Relaxed point defects in Cu2GeBeSe4 (I-4)

Each is one defect in a periodic cell, named by the atoms that it adds and removes. Nearby atoms may have rearranged, and its site needn't be the most stable one. Unless it was free, the lattice is the bulk crystal's, which may come from another functional.

Ge in place of one Cu atom (Be6Cu11Ge7Se24, charge +3), loosely relaxed in r2SCAN:
48
Lattice="2.7511 -8.2534 -5.3507 2.7511 8.2534 -5.3507 8.2534 -2.7511 5.3507" pbc="T T T"
Ge 5.511 -0.004 -10.686
Cu 5.513 -2.752 -8.025
Be 8.25 -0.072 -7.972
Cu 5.471 2.782 -8.014
Se 4.037 -4.173 -6.783
Se 4.073 1.323 -6.752
Se 6.928 -1.334 -6.728
Ge 5.57 -5.429 -5.457
Cu 8.242 2.747 -5.352
Cu 2.747 -2.757 -5.342
Cu 8.25 -2.785 -5.335
Ge 5.496 0.008 -5.337
Ge 10.911 0.035 -5.261
Cu 2.754 2.746 -5.348
Ge 5.569 5.444 -5.273
Se 4.174 -1.445 -3.951
Se 6.825 1.438 -3.952
Se 4.195 -6.883 -3.928
Se 6.804 -4.077 -3.921
Se 12.295 -4.094 -3.92
Se 9.647 -1.461 -3.916
Se 4.172 4.053 -3.939
Cu 8.249 -5.495 -2.661
Be 5.495 -2.725 -2.691
Cu 2.776 0.031 -2.702
Cu 8.23 0 -2.664
Be 5.512 2.738 -2.71
Be 10.921 2.748 -2.738
Cu 8.258 5.479 -2.674
Be 10.977 -2.684 -2.62
Se 9.673 -9.56 -1.42
Se 6.811 -6.943 -1.424
Se 4.194 -4.053 -1.429
Se 9.708 -4.078 -1.421
Se 1.357 -1.431 -1.444
Se 6.8 -1.432 -1.41
Se 4.217 1.424 -1.426
Se 9.717 1.414 -1.433
Se 6.801 4.061 -1.42
Ge 8.21 2.672 -0.097
Ge 8.261 -2.742 -0.04
Cu 5.512 -0.005 0.018
Se 9.554 -6.793 1.412
Se 6.929 -4.172 1.366
Se 4.084 -1.296 1.437
Se 9.573 -1.319 1.382
Se 6.932 1.319 1.422
Be 8.321 0.015 2.596

Ge in place of one Cu atom (Be6Cu11Ge7Se24, charge +1), relaxed in r2SCAN:
48
Lattice="2.7511 -8.2534 -5.3507 2.7511 8.2534 -5.3507 8.2534 -2.7511 5.3507" pbc="T T T"
Cu 5.567 -2.785 -8.011
Be 8.274 -0.016 -8.013
Cu 5.477 2.766 -8.004
Se 4.071 -4.179 -6.759
Se 6.959 -1.309 -6.772
Se 4.058 1.31 -6.761
Ge 5.555 -5.451 -5.383
Ge 5.518 0.004 -5.36
Cu 2.755 -2.751 -5.346
Cu 8.254 -2.75 -5.346
Ge 10.933 0.063 -5.341
Cu 8.269 2.752 -5.297
Ge 5.585 5.416 -5.347
Se 4.2 -1.43 -3.966
Se 4.196 4.043 -3.96
Se 4.265 -6.856 -3.896
Se 6.832 -4.041 -3.931
Se 9.671 -1.428 -3.948
Se 6.818 1.439 -3.932
Se 12.156 -4.201 -3.768
Cu 8.248 -5.488 -2.658
Be 5.503 -2.741 -2.686
Cu 8.248 0.007 -2.658
Cu 2.79 0.062 -2.717
Be 5.503 2.744 -2.691
Be 10.998 2.696 -2.712
Cu 8.224 5.494 -2.676
Be 10.931 -2.718 -2.621
Se 1.521 -1.61 -1.56
Se 9.548 -9.378 -1.537
Se 6.774 -6.9 -1.411
Se 4.256 -4.115 -1.416
Se 9.666 -4.052 -1.37
Se 6.806 -1.439 -1.408
Se 4.205 1.444 -1.414
Se 9.696 1.438 -1.399
Se 6.799 4.072 -1.419
Ge 10.955 5.431 -0.081
Ge 8.221 -2.746 0.02
Cu 5.489 -0.019 -0.009
Cu 10.999 -0.015 0.003
Ge 8.191 2.715 -0.027
Se 9.566 -6.832 1.388
Se 4.057 -1.318 1.39
Se 9.546 -1.296 1.418
Se 6.892 1.31 1.392
Se 6.944 -4.187 1.454
Be 8.27 0.076 2.614

Ge in place of one Cu atom (Be6Cu11Ge7Se24, charge +2, atomic moments summing to 0.7 μB), relaxed in r2SCAN:
48
Lattice="2.7511 -8.2534 -5.3507 2.7511 8.2534 -5.3507 8.2534 -2.7511 5.3507" pbc="T T T"
Cu 5.534 -2.777 -8.018
Be 8.27 -0.045 -7.991
Cu 5.47 2.778 -8.007
Se 4.052 -4.184 -6.767
Se 6.934 -1.312 -6.758
Se 4.065 1.313 -6.758
Ge 5.568 -5.438 -5.414
Cu 8.248 -2.751 -5.35
Cu 2.749 -2.759 -5.344
Ge 5.504 0.008 -5.343
Ge 10.925 0.045 -5.3
Cu 2.75 2.74 -5.349
Cu 8.248 2.754 -5.338
Ge 5.567 5.433 -5.309
Se 4.188 -1.446 -3.96
Se 4.252 -6.848 -3.888
Se 6.832 -4.051 -3.93
Se 9.663 -1.446 -3.932
Se 6.826 1.438 -3.944
Se 4.183 4.044 -3.95
Se 12.222 -4.157 -3.849
Cu 8.249 -5.494 -2.659
Be 5.505 -2.734 -2.69
Cu 2.786 0.04 -2.716
Cu 8.239 -0.001 -2.661
Be 5.508 2.738 -2.702
Be 10.957 2.723 -2.723
Cu 8.242 5.482 -2.68
Be 10.955 -2.708 -2.622
Se 9.602 -9.469 -1.48
Se 1.434 -1.521 -1.497
Se 6.795 -6.925 -1.414
Se 4.216 -4.072 -1.426
Se 9.688 -4.068 -1.394
Se 6.802 -1.435 -1.406
Se 4.209 1.435 -1.422
Se 9.705 1.421 -1.417
Se 6.794 4.067 -1.42
Ge 8.202 2.693 -0.068
Ge 8.241 -2.745 -0.011
Cu 5.501 -0.006 0.005
Ge 10.997 5.481 -0.008
Se 9.557 -6.812 1.402
Se 6.936 -4.184 1.403
Se 4.071 -1.309 1.41
Se 9.559 -1.308 1.399
Se 6.915 1.316 1.408
Be 8.292 0.041 2.606

Ge in place of one Be atom (Be5Cu12Ge7Se24, charge +2), loosely relaxed in r2SCAN:
48
Lattice="2.7511 -8.2534 -5.3507 2.7511 8.2534 -5.3507 8.2534 -2.7511 5.3507" pbc="T T T"
Cu 5.498 -0.004 -10.685
Cu 5.484 -2.747 -7.996
Cu 5.482 2.758 -8.022
Se 4.054 -4.195 -6.758
Se 6.961 -1.34 -6.78
Se 4.061 1.3 -6.784
Ge 5.452 -0.078 -5.422
Ge 5.437 -5.457 -5.279
Cu 2.748 -2.756 -5.341
Cu 8.228 -2.727 -5.298
Se 6.915 1.37 -4.061
Se 4.092 4.115 -4.046
Se 4.16 -6.948 -3.922
Se 6.82 -4.064 -3.917
Se 12.333 -4.057 -3.923
Se 4.186 -1.45 -3.937
Se 9.701 -1.436 -3.942
Be 5.494 -8.242 -2.682
Cu 8.255 -5.499 -2.653
Be 10.986 -2.765 -2.677
Be 5.512 -2.745 -2.676
Cu 2.721 -0.016 -2.716
Cu 8.268 -0.026 -2.663
Ge 5.512 2.737 -2.667
Se 9.697 -9.573 -1.396
Se 6.816 -6.948 -1.419
Se 4.191 -4.065 -1.432
Se 9.697 -4.072 -1.406
Se 1.29 -1.419 -1.428
Se 6.821 -1.441 -1.408
Se 9.699 1.434 -1.433
Se 4.112 1.327 -1.303
Se 6.905 4.165 -1.307
Ge 2.792 -2.693 -0.076
Ge 8.261 -8.245 -0.003
Cu 5.544 -5.462 -0.04
Ge 8.269 -2.753 -0.011
Cu 10.976 -0.051 -0.043
Cu 5.553 -0.038 0.049
Ge 8.322 2.693 0.066
Se 9.564 -6.812 1.41
Se 6.948 -4.18 1.399
Se 4.051 -1.308 1.418
Se 9.554 -1.301 1.409
Se 6.937 1.313 1.438
Be 8.255 -5.499 2.643
Cu 5.536 -2.716 2.641
Be 8.242 -0.017 2.684

Ge in place of one Be atom (Be5Cu12Ge7Se24, charge +1, atomic moments summing to 0.8 μB), relaxed in r2SCAN:
48
Lattice="2.7511 -8.2534 -5.3507 2.7511 8.2534 -5.3507 8.2534 -2.7511 5.3507" pbc="T T T"
Cu 5.5 0.002 -10.683
Cu 5.497 -2.744 -7.991
Be 8.242 -0.007 -8.027
Cu 5.467 2.78 -8.001
Se 6.989 -1.372 -6.774
Se 4.071 1.289 -6.768
Se 4.079 -4.197 -6.75
Ge 5.5 -0.079 -5.422
Ge 5.436 -5.51 -5.272
Cu 2.753 -2.756 -5.345
Cu 8.245 -2.738 -5.266
Se 6.961 1.314 -4.114
Se 4.022 4.19 -4.149
Se 4.137 -6.948 -3.88
Se 6.806 -4.076 -3.916
Se 12.351 -4.045 -3.896
Se 4.192 -1.44 -3.948
Se 9.723 -1.433 -3.924
Cu 8.259 -5.498 -2.656
Be 11.006 -2.76 -2.672
Be 5.501 -2.747 -2.684
Cu 2.717 -0.012 -2.729
Cu 8.263 -0.037 -2.664
Ge 5.478 2.739 -2.674
Se 1.26 -1.397 -1.464
Se 9.669 1.452 -1.458
Se 9.721 -9.551 -1.398
Se 6.831 -6.962 -1.433
Se 9.702 -4.066 -1.41
Se 4.177 -4.039 -1.427
Se 6.815 -1.444 -1.411
Se 6.97 4.199 -1.256
Se 4.054 1.243 -1.21
Cu 5.54 -5.467 -0.07
Ge 2.738 -2.672 -0.09
Cu 10.944 -0.047 -0.082
Ge 8.268 -8.248 -0.002
Ge 8.27 -2.746 -0.015
Cu 5.56 -0.087 0.101
Ge 8.334 2.733 0.068
Se 9.561 -6.8 1.409
Se 6.937 -4.181 1.373
Se 4.031 -1.346 1.441
Se 9.557 -1.289 1.399
Se 6.954 1.324 1.433
Be 8.234 -5.494 2.635
Cu 5.565 -2.714 2.649
Be 8.257 0.006 2.682

Be in place of one Cu atom (Be17Cu31Ge16Se64, charge +1), relaxed in r2SCAN:
128
Lattice="0 -11.0046 -10.7014 -11.0046 0 -10.7014 11.0046 0 -10.7014" pbc="T T T"
Be 2.734 -10.991 -29.398
Se -1.367 -9.629 -28.205
Ge 0.057 -11 -26.735
Se -4.194 -9.557 -25.351
Se 1.327 -9.547 -25.321
Se -1.331 -6.951 -25.32
Cu -2.758 -10.998 -24.08
Be -0.003 -8.251 -24.052
Se -6.844 -9.572 -22.79
Se -1.315 -9.567 -22.803
Se 4.199 -9.558 -22.804
Se -4.199 -6.944 -22.804
Se 1.313 -6.939 -22.802
Se -1.311 -4.063 -22.809
Ge 2.75 -8.256 -21.395
Ge 8.265 -8.303 -21.42
Ge -2.75 -8.248 -21.397
Cu -0.001 -5.5 -21.41
Ge 2.749 -2.753 -21.399
Se -4.063 -9.692 -19.998
Se 1.434 -9.693 -19.994
Se 6.931 -9.695 -20.003
Se -6.935 -6.804 -20.001
Se -1.44 -6.807 -19.993
Se 4.06 -6.809 -19.996
Se -4.06 -4.186 -19.99
Se 1.441 -4.192 -19.992
Se -1.434 -1.307 -19.993
Se -9.635 -9.621 -19.95
Be 8.263 -10.983 -18.759
Be -2.753 -10.997 -18.725
Be 2.745 -11 -18.727
Cu 5.496 -8.251 -18.733
Cu -5.497 -8.248 -18.734
Cu -0.002 -8.249 -18.73
Be -2.749 -5.499 -18.726
Be 2.75 -5.505 -18.725
Be 8.269 -5.509 -18.695
Cu 0.002 -2.756 -18.73
Se -6.941 -9.686 -17.46
Se -1.443 -9.687 -17.46
Se 4.062 -9.69 -17.463
Se -9.634 -6.877 -17.502
Se -4.061 -6.812 -17.462
Se 1.443 -6.815 -17.459
Se 6.944 -6.817 -17.459
Se -6.966 -4.211 -17.465
Se -1.441 -4.188 -17.457
Se 4.069 -4.193 -17.467
Se -4.039 -1.286 -17.466
Se 1.449 -1.324 -17.457
Ge -0.004 -11.001 -16.058
Ge 5.502 -11 -16.057
Cu -8.26 -8.259 -16.065
Cu -2.754 -8.253 -16.062
Cu 2.756 -8.252 -16.063
Cu 8.265 -8.248 -16.066
Ge -5.501 -5.503 -16.056
Ge 0.004 -5.501 -16.057
Cu 2.766 -2.763 -16.061
Cu -2.753 -2.749 -16.065
Ge 5.502 -5.497 -16.047
Ge 10.953 -5.508 -16.035
Ge 5.504 -0.003 -16.048
Se 1.311 -9.562 -14.654
Se -1.313 -6.938 -14.653
Se -9.69 -4.087 -14.666
Se 1.305 -4.05 -14.651
Se -1.317 -1.41 -14.666
Se -4.192 -9.561 -14.644
Se -6.812 -6.944 -14.65
Se 4.19 -6.94 -14.645
Se -4.196 -4.053 -14.649
Se 6.81 -4.056 -14.643
Se -6.813 -1.44 -14.649
Se 4.191 -1.439 -14.644
Be 0 -8.251 -13.401
Be 5.491 -8.254 -13.367
Be -5.492 -8.248 -13.367
Cu -8.25 -5.507 -13.378
Cu -2.746 -5.489 -13.393
Cu 2.759 -5.482 -13.392
Cu 8.238 -5.494 -13.369
Be -5.506 -2.749 -13.377
Be -0.003 -2.74 -13.383
Be 5.501 -2.747 -13.374
Cu 2.764 0.001 -13.371
Cu 8.247 -0.014 -13.389
Se -1.298 -9.583 -12.137
Se -4.158 -6.93 -12.089
Se 1.302 -6.919 -12.139
Se -6.814 -4.062 -12.11
Se -1.309 -4.061 -12.104
Se 4.194 -4.06 -12.106
Se -9.694 -1.439 -12.105
Se -4.191 -1.44 -12.109
Se 1.311 -1.434 -12.109
Se 6.812 -1.439 -12.104
Cu -0.006 -10.996 -10.708
Ge 2.74 -8.199 -10.719
Cu -5.503 -5.502 -10.711
Cu 0.003 -5.513 -10.708
Cu 5.513 -5.49 -10.712
Ge 8.252 -2.751 -10.7
Ge -2.747 -2.748 -10.696
Ge 2.752 -2.748 -10.703
Cu -5.501 -0.001 -10.712
Cu 0.001 -0.002 -10.71
Cu 5.491 -0.011 -10.71
Se -4.038 -4.215 -9.293
Se 1.431 -4.191 -9.295
Se -6.969 -1.283 -9.293
Se -1.444 -1.304 -9.29
Se 4.053 -1.309 -9.289
Se -1.374 -6.881 -9.245
Be 2.737 -5.517 -8.057
Be 0 -8.25 -8.022
Cu -5.502 -2.749 -8.045
Cu -0.002 -2.74 -8.028
Cu 5.5 -2.747 -8.024
Se -1.445 -4.176 -6.754
Se -4.065 -1.308 -6.765
Se 1.441 -1.31 -6.757
Cu 2.753 -2.751 -5.363
Cu -2.762 -2.74 -5.358
Se -1.307 -1.445 -3.95
Be 0 -2.758 -2.682
Cu 2.744 -0.004 -2.69

One Cu vacancy (Be16Cu31Ge16Se64, charge -1), relaxed in r2SCAN:
127
Lattice="0 -11.0046 -10.7014 -11.0046 0 -10.7014 11.0046 0 -10.7014" pbc="T T T"
Be -2.734 -10.973 -29.383
Se -1.354 -9.667 -28.24
Ge -5.494 -11 -26.75
Ge -0.043 -10.996 -26.785
Cu -2.691 -8.293 -26.826
Se 1.291 -9.567 -25.368
Se -4.175 -9.546 -25.362
Se -1.299 -6.938 -25.371
Cu -2.754 -10.999 -24.085
Cu 2.733 -11.001 -24.092
Be -5.498 -8.259 -24.075
Be -0.004 -8.252 -24.099
Be 5.491 -8.243 -24.076
Se -6.812 -9.566 -22.808
Se -1.307 -9.565 -22.815
Se 4.185 -9.571 -22.816
Se -4.187 -6.934 -22.816
Se 1.303 -6.941 -22.814
Se -1.309 -4.059 -22.81
Cu 5.506 -10.999 -21.406
Ge -8.272 -8.29 -21.369
Ge -2.752 -8.255 -21.409
Ge 2.749 -8.251 -21.408
Cu 0 -5.502 -21.409
Ge -2.742 -2.739 -21.394
Cu -10.965 -10.939 -21.348
Se -4.064 -9.69 -19.993
Se 1.441 -9.692 -19.993
Se 6.95 -9.689 -19.993
Se -6.956 -6.814 -19.992
Se -1.448 -6.81 -19.993
Se 4.058 -6.811 -19.992
Se -4.062 -4.189 -19.995
Se 1.443 -4.19 -19.995
Se -1.441 -1.288 -19.988
Se -9.598 -9.6 -19.91
Be -8.295 -10.981 -18.761
Be 2.751 -11.003 -18.721
Cu -5.515 -8.254 -18.728
Cu -0.002 -8.251 -18.731
Cu 5.511 -8.249 -18.73
Be -8.277 -5.531 -18.685
Be -2.756 -5.499 -18.721
Be 2.752 -5.498 -18.723
Cu -0.003 -2.741 -18.737
Se -6.966 -9.683 -17.465
Se -1.444 -9.688 -17.458
Se 4.062 -9.69 -17.456
Se -9.653 -6.839 -17.541
Se -4.065 -6.814 -17.456
Se 1.441 -6.815 -17.458
Se 6.961 -6.819 -17.468
Se -6.948 -4.188 -17.456
Se -1.44 -4.187 -17.459
Se 4.061 -4.186 -17.456
Se -4.062 -1.313 -17.456
Se 1.434 -1.311 -17.458
Ge -5.516 -10.995 -16.067
Cu -2.753 -8.251 -16.056
Cu 2.751 -8.254 -16.056
Cu -8.323 -8.214 -16.12
Ge -10.968 -5.513 -16.088
Ge 5.516 -5.512 -16.065
Cu -2.754 -2.754 -16.055
Cu 2.744 -2.748 -16.059
Ge 0.002 -11.001 -16.05
Ge -5.514 -5.505 -16.049
Ge -0.003 -5.504 -16.048
Se -6.836 -6.956 -14.661
Se -4.207 -9.557 -14.644
Se 1.301 -9.554 -14.636
Se -1.308 -6.945 -14.636
Se 4.201 -6.945 -14.644
Se -9.701 -4.055 -14.639
Se -4.203 -4.064 -14.639
Se 1.305 -4.064 -14.636
Se 6.808 -4.06 -14.641
Se -6.813 -1.432 -14.64
Se -1.315 -1.446 -14.638
Se 4.192 -1.437 -14.643
Cu -2.754 -10.985 -13.378
Cu 2.742 -10.999 -13.378
Cu -8.258 -5.505 -13.384
Cu -2.751 -5.5 -13.379
Cu 2.747 -5.518 -13.381
Cu 8.269 -5.503 -13.391
Be -0.011 -2.758 -13.367
Be -5.508 -2.748 -13.372
Be 5.5 -2.749 -13.372
Be -0.004 -8.25 -13.344
Se -1.321 -9.555 -12.086
Se -4.198 -6.936 -12.109
Se 1.315 -6.947 -12.086
Se -6.818 -4.063 -12.11
Se -1.3 -4.086 -12.089
Se 4.188 -4.068 -12.111
Se -9.71 -1.412 -12.088
Se -4.192 -1.438 -12.109
Se 1.306 -1.441 -12.108
Se 6.814 -1.434 -12.109
Ge -2.739 -8.212 -10.668
Cu -5.501 -5.498 -10.708
Cu 5.497 -5.509 -10.704
Ge -2.749 -2.756 -10.707
Ge 2.742 -2.761 -10.695
Ge -8.259 -2.743 -10.707
Cu -5.508 -0.004 -10.708
Cu -0.003 0 -10.708
Cu -0.043 -5.563 -10.648
Se -4.056 -4.189 -9.292
Se 1.436 -4.208 -9.289
Se -6.957 -1.306 -9.29
Se -1.449 -1.307 -9.292
Se 4.057 -1.309 -9.292
Se -1.414 -6.897 -9.211
Be -2.718 -5.518 -8.061
Cu -0.002 -2.758 -8.036
Cu 5.499 -2.75 -8.023
Cu -5.507 -2.748 -8.037
Be -2.757 0.001 -8.022
Se -1.439 -4.188 -6.756
Se -4.064 -1.315 -6.757
Se 1.437 -1.314 -6.76
Cu -2.746 -2.753 -5.357
Cu 2.749 -2.75 -5.353
Se -1.311 -1.432 -3.935
Be 0.004 -2.74 -2.666

Cu in place of one Be atom (Be15Cu33Ge16Se64, charge -1), relaxed in r2SCAN:
128
Lattice="0 -11.0046 -10.7014 -11.0046 0 -10.7014 11.0046 0 -10.7014" pbc="T T T"
Se -1.428 -9.709 -28.154
Se 1.383 -9.621 -25.413
Se -1.383 -6.896 -25.412
Se -4.193 -9.563 -25.345
Cu 0.001 -8.264 -24.078
Be 5.486 -8.264 -24.065
Be -5.492 -8.249 -24.064
Be 0.005 -2.772 -24.07
Se -6.812 -9.571 -22.813
Se 4.176 -9.565 -22.8
Se -4.174 -6.954 -22.8
Se -1.304 -4.085 -22.8
Se -1.368 -9.647 -22.746
Se 1.373 -6.883 -22.749
Ge -8.253 -8.26 -21.402
Ge -2.759 -8.316 -21.387
Ge 8.25 -8.255 -21.403
Ge 2.767 -8.204 -21.384
Cu -5.493 -5.517 -21.411
Cu 0.009 -5.509 -21.382
Cu 5.497 -5.513 -21.407
Ge -2.751 -2.763 -21.409
Ge 2.756 -2.761 -21.399
Se -9.564 -9.699 -19.992
Se 1.454 -9.684 -19.992
Se 6.953 -9.71 -19.994
Se -6.959 -6.803 -19.992
Se -1.455 -6.831 -19.993
Se -4.062 -4.198 -19.988
Se 1.459 -4.197 -19.978
Se -1.449 -1.316 -19.996
Se -4.1 -9.7 -19.95
Se 4.097 -6.812 -19.945
Cu -0.028 -2.782 -18.752
Be 2.751 -10.992 -18.726
Cu -0.004 -8.26 -18.727
Cu 5.527 -8.277 -18.717
Cu 11 -8.257 -18.73
Cu -5.526 -8.233 -18.72
Be -2.752 -5.522 -18.728
Be 2.768 -5.505 -18.709
Cu 5.499 -2.756 -18.727
Be -2.741 -0.005 -18.711
Be 2.747 -0.022 -18.727
Se -6.94 -9.713 -17.474
Se -1.448 -9.7 -17.451
Se 4.065 -9.693 -17.45
Se -9.582 -6.806 -17.454
Se -4.064 -6.822 -17.452
Se 1.443 -6.82 -17.452
Se 6.942 -6.802 -17.469
Se -6.949 -4.193 -17.454
Se -1.455 -4.201 -17.455
Se 1.438 -1.359 -17.498
Se -4.062 -1.321 -17.455
Se 4.062 -4.187 -17.442
Cu -2.756 -8.262 -16.052
Cu 8.234 -8.269 -16.09
Cu -8.238 -8.249 -16.092
Ge 0.001 -5.503 -16.05
Ge 10.946 -5.497 -16.063
Cu 2.747 -2.751 -16.056
Cu 8.256 -2.761 -16.055
Cu -2.742 -2.747 -16.052
Ge 0.055 -0.016 -16.064
Cu 2.752 -8.257 -16.05
Ge -5.506 -5.508 -16.046
Ge 5.509 -5.503 -16.047
Ge -5.5 -0.005 -16.044
Ge 5.495 -0.009 -16.048
Se -4.203 -9.568 -14.635
Se 1.302 -9.57 -14.638
Se -6.819 -6.952 -14.644
Se -1.31 -6.944 -14.639
Se 4.199 -6.946 -14.637
Se -9.711 -4.082 -14.644
Se -4.197 -4.059 -14.641
Se 1.304 -4.062 -14.633
Se 6.805 -4.053 -14.638
Se -6.815 -1.45 -14.641
Se 4.199 -1.459 -14.64
Se -1.297 -1.431 -14.647
Be -0.005 -8.258 -13.37
Cu -8.232 -5.5 -13.377
Cu -2.756 -5.503 -13.381
Cu 2.752 -5.506 -13.378
Cu 8.248 -5.489 -13.386
Be -5.505 -2.753 -13.366
Be 5.501 -2.757 -13.373
Be -0.01 -2.744 -13.372
Cu -2.773 -0.012 -13.383
Cu 2.757 -0.022 -13.386
Cu 8.247 -0.01 -13.382
Se -1.315 -9.573 -12.108
Se -4.196 -6.944 -12.112
Se 1.309 -6.946 -12.108
Se -6.801 -4.062 -12.105
Se -1.313 -4.065 -12.104
Se 4.198 -4.074 -12.106
Se -9.695 -1.447 -12.103
Se -4.206 -1.445 -12.105
Se 1.31 -1.437 -12.106
Se 6.805 -1.442 -12.105
Cu -0.004 -5.509 -10.71
Ge -2.758 -2.751 -10.699
Ge 2.752 -2.755 -10.707
Cu -5.499 0.001 -10.705
Cu 0.012 -0.023 -10.681
Cu 5.493 -0.002 -10.709
Se -1.448 -6.814 -9.29
Se -4.07 -4.194 -9.297
Se 1.44 -4.193 -9.295
Se -6.94 -1.315 -9.296
Se -1.462 -1.315 -9.276
Se 4.056 -1.314 -9.286
Be -2.752 -5.487 -8.025
Be 2.732 -5.505 -8.01
Cu 5.498 -2.758 -8.027
Cu 0.023 -2.727 -8.045
Be -2.774 -0.006 -8.01
Se -1.442 -4.154 -6.795
Se 1.453 -1.309 -6.753
Se -4.065 -1.326 -6.742
Cu 2.738 -2.766 -5.352
Ge -0.005 -0.011 -5.347
Se -1.309 -1.452 -3.931
Cu 2.748 -0.008 -2.679
Cu 0 -0.006 -0.007
